Relaxed surfaces of Zr5As2Te4 (C2/m)

Miller indices refer to the conventional cell with roughly a = 20.6 Å, b = 3.9 Å, c = 6.7 Å, beta = 96.2°. A slab's termination, or an adsorbate's site, needn't be the most stable one. Unless it was free, the lattice is the bulk crystal's, which may come from another functional.

A (100) slab with As2Te4Zr4 beyond the crystal's formula (As4Te8Zr9), relaxed in r2SCAN:
21
Lattice="3.9585 0 0 0 6.9683 0 0 0 31.6184" pbc="T T F"
Te 0 2.292 7.484
Te 1.979 5.782 7.493
Zr 1.979 3.461 9.29
Zr 0 6.963 9.293
As 0 4.652 10.733
As 1.979 1.138 10.802
Zr 0 2.402 12.186
Zr 1.979 5.731 12.208
Te 0 0.06 14.092
Te 1.979 3.437 14.087
Zr 1.979 5.748 15.809
Te 1.979 1.091 17.531
Te 0 4.468 17.526
Zr 0 2.127 19.432
Zr 1.979 5.765 19.411
As 1.979 3.39 20.817
As 0 6.844 20.885
Zr 1.979 1.067 22.328
Zr 0 4.534 22.325
Te 0 2.236 24.134
Te 1.979 5.715 24.126

A (100) slab with Te2 beyond the crystal's formula (As4Te10Zr10), relaxed in r2SCAN:
24
Lattice="3.9585 0 0 0 13.9366 0 0 0 28.4993" pbc="T T F"
Te 0 13.385 7.4
Zr 1.979 12.919 9.279
Te 0 11.381 10.88
Te 1.979 1.188 10.959
Te 0 4.582 11.005
Te 1.979 7.956 10.952
Zr 1.979 5.728 12.826
Zr 0 9.041 12.805
Zr 1.979 12.71 12.812
Zr 0 2.336 12.853
As 1.979 10.384 14.157
As 0 13.849 14.192
As 1.979 3.395 14.307
As 0 6.861 14.342
Zr 1.979 0.972 15.646
Zr 0 4.534 15.687
Zr 1.979 8.203 15.695
Zr 0 11.516 15.673
Te 0 2.12 17.54
Te 0 9.289 17.547
Te 1.979 12.663 17.495
Te 1.979 5.864 17.619
Zr 0 4.325 19.22
Te 1.979 3.859 21.099
